Relaxed structures: Zn0.375Cd0.625Se/MgS on Zn0.625Cd0.375Se(001)

Each layer is strained to the substrate's lattice, and an alloy is one quasirandom cell.

A superlattice of the two layers (Cd15Mg24S24Se24Zn9), relaxed in r2SCAN:
96
Lattice="8.235 0 0 0 8.235 0 0 0 34.4701" pbc="T T T"
Cd 4.117 0.04 0.799
Zn 0 0.058 0.751
Cd 0 4.093 0.776
Cd 4.118 4.079 0.785
Se 1.933 0.121 2.27
Se 6.302 0.121 2.27
Se 2.057 4.011 2.409
Se 6.178 4.011 2.409
Zn 2.02 2.022 3.833
Zn 6.215 2.022 3.833
Cd 2.012 6.229 3.811
Cd 6.223 6.229 3.811
Se 4.117 1.934 5.165
Se 0 2.054 5.29
Se 4.118 6.28 5.362
Se 0 6.172 5.486
Zn 0 0.039 6.749
Zn 4.117 0.039 6.743
Zn 0 4.069 6.756
Cd 4.118 4.052 6.761
Se 2.058 0.022 8.105
Se 6.177 0.022 8.105
Se 1.937 4.113 8.244
Se 6.298 4.113 8.244
Cd 2.004 2.016 9.817
Cd 6.231 2.016 9.817
Cd 2.006 6.236 9.817
Cd 6.229 6.237 9.817
Se 4.118 2.055 11.354
Se 4.118 6.18 11.394
Se 0 1.934 11.514
Se 0 6.315 11.554
Cd 4.118 0.024 13.015
Cd 0 4.104 12.998
Cd 4.118 4.093 12.999
Zn 0 0.035 13.056
Se 1.962 0.099 14.535
Se 6.274 0.099 14.535
Se 2.06 4.016 14.629
Se 6.175 4.016 14.629
Zn 2.036 2.032 16.063
Zn 6.199 2.032 16.063
Cd 2.041 6.202 16.082
Cd 6.194 6.202 16.082
Se 4.117 2.023 17.43
Se 0 2.044 17.477
Se 0 6.176 17.724
Se 4.117 6.182 17.684
Mg 4.117 4.04 19.041
Mg 0 0.056 19.099
Mg 4.117 0.052 19.081
Mg 0 4.047 19.084
S 2.064 0.031 20.436
S 6.171 0.031 20.436
S 2.069 4.071 20.417
S 6.166 4.071 20.417
Mg 2.062 6.165 21.73
Mg 6.173 6.165 21.73
Mg 2.062 2.057 21.811
Mg 6.173 2.057 21.811
S 0 2.055 23.137
S 4.117 2.055 23.143
S 0 6.17 23.08
S 4.117 6.171 23.085
Mg 0 4.127 24.452
Mg 4.117 4.128 24.451
Mg 0 8.216 24.454
Mg 4.117 8.216 24.452
S 2.06 4.12 25.789
S 6.175 4.12 25.789
S 2.061 8.228 25.797
S 6.174 8.228 25.797
Mg 2.065 2.061 27.133
Mg 6.17 2.061 27.133
Mg 2.065 6.17 27.137
Mg 6.17 6.17 27.137
S 0 2.065 28.467
S 4.117 2.073 28.493
S 0 6.17 28.457
S 4.117 6.162 28.483
Mg 0 4.125 29.809
Mg 0 8.228 29.788
Mg 4.117 8.229 29.809
Mg 4.117 4.125 29.862
S 2.05 8.22 31.13
S 6.185 8.22 31.13
S 2.032 4.138 31.186
S 6.203 4.138 31.186
Mg 2.035 2.039 32.464
Mg 6.2 2.039 32.464
Mg 2.033 6.205 32.53
Mg 6.202 6.205 32.53
S 4.117 2.058 33.725
S 0 1.957 33.831
S 4.117 6.18 33.819
S 0 6.301 33.928
